Relaxed crystal structures

Fe5Ni (Cmmm), relaxed in r2SCAN+rVV10:
{"group": "Cmmm", "cell": {"a": 2.864, "b": 12.046, "c": 4}, "sites": [["Fe", "2a", 0, 0, 0], ["Fe", "4i", 0, 0.3334, 0], ["Fe", "4j", 0, 0.1662, 0.5], ["Ni", "2c", 0.5, 0, 0.5]]}

Mn5GeSi2 (Amm2), relaxed in r2SCAN+rVV10:
{"group": "Amm2", "cell": {"a": 4.864, "b": 12.138, "c": 7.011}, "sites": [["Mn", "2a", 0, 0, 0.0086], ["Mn", "2b", 0.5, 0, 0.5], ["Mn", "4d", 0, 0.1182, 0.3795], ["Mn", "4e", 0.5, 0.1206, 0.134], ["Mn", "8f", 0.2529, 0.1649, 0.7534], ["Ge", "4d", 0, 0.1993, 0.0562], ["Si", "2a", 0, 0, 0.6565], ["Si", "2b", 0.5, 0, 0.8562], ["Si", "4e", 0.5, 0.1989, 0.4525]]}

Co2FeGe (Fm-3m), relaxed in r2SCAN+rVV10:
{"group": "Fm-3m", "cell": {"a": 5.686}, "sites": [["Co", "8c", 0.25, 0.25, 0.25], ["Fe", "4a", 0, 0, 0], ["Ge", "4b", 0.5, 0.5, 0.5]]}

Gd3Pd4Si4 (Immm), relaxed in r2SCAN+rVV10:
{"group": "Immm", "cell": {"a": 4.023, "b": 4.187, "c": 24.374}, "sites": [["Gd", "2a", 0, 0, 0], ["Gd", "4j", 0.5, 0, 0.3538], ["Pd", "4i", 0, 0, 0.2496], ["Pd", "4j", 0.5, 0, 0.0966], ["Si", "4i", 0, 0, 0.4517], ["Si", "4j", 0.5, 0, 0.1946]]}

Gd3Pd4Si4 (Immm), relaxed in r2SCAN+rVV10:
{"group": "Immm", "cell": {"a": 13.719, "b": 6.918, "c": 4.151}, "sites": [["Gd", "2d", 0.5, 0, 0.5], ["Gd", "4e", 0.1251, 0, 0], ["Pd", "8n", 0.3237, 0.2012, 0], ["Si", "4f", 0.2179, 0.5, 0], ["Si", "4h", 0, 0.1825, 0.5]]}

Lu3Pd4Si4 (Immm), no spin, relaxed in r2SCAN+rVV10:
{"group": "Immm", "cell": {"a": 13.365, "b": 6.892, "c": 4.032}, "sites": [["Lu", "2d", 0.5, 0, 0.5], ["Lu", "4e", 0.1239, 0, 0], ["Pd", "8n", 0.3261, 0.2004, 0], ["Si", "4f", 0.2203, 0.5, 0], ["Si", "4h", 0, 0.1818, 0.5]]}

Lu3Pd4Si4 (Immm), no spin, relaxed in r2SCAN+rVV10:
{"group": "Immm", "cell": {"a": 3.792, "b": 4.137, "c": 24.557}, "sites": [["Lu", "2a", 0, 0, 0], ["Lu", "4j", 0.5, 0, 0.3555], ["Pd", "4i", 0, 0, 0.2525], ["Pd", "4j", 0.5, 0, 0.0951], ["Si", "4i", 0, 0, 0.4527], ["Si", "4j", 0.5, 0, 0.1912]]}

Hf2TaMn3 (P63/mmc), relaxed in r2SCAN+rVV10:
{"group": "P6_3/mmc", "cell": {"a": 5.134, "c": 8.623}, "sites": [["Hf", "4f", "1/3", "2/3", 0.0664], ["Ta", "2a", 0, 0, 0], ["Mn", "6h", 0.8284, 0.6568, 0.25]]}

Mn5GeSi2 (Cmcm), relaxed in r2SCAN+rVV10:
{"group": "Cmcm", "cell": {"a": 12.171, "b": 6.994, "c": 4.86}, "sites": [["Mn", "8e", 0.3303, 0, 0], ["Mn", "4c", 0, 0.2344, 0.25], ["Mn", "8g", 0.1247, 0.8815, 0.25], ["Ge", "4c", 0, 0.6048, 0.25], ["Si", "8g", 0.3004, 0.7012, 0.25]]}

Hf2TaMn3 (Pbcm), relaxed in r2SCAN+rVV10:
{"group": "Pbcm", "cell": {"a": 5.225, "b": 9.106, "c": 8.303}, "sites": [["Hf", "8e", 0.2414, 0.0819, 0.0621], ["Ta", "4d", 0.4902, 0.3361, 0.25], ["Mn", "4c", 0.7543, 0.25, 0], ["Mn", "4d", 0.0001, 0.3366, 0.25], ["Mn", "4d", 0.2467, 0.5818, 0.25]]}
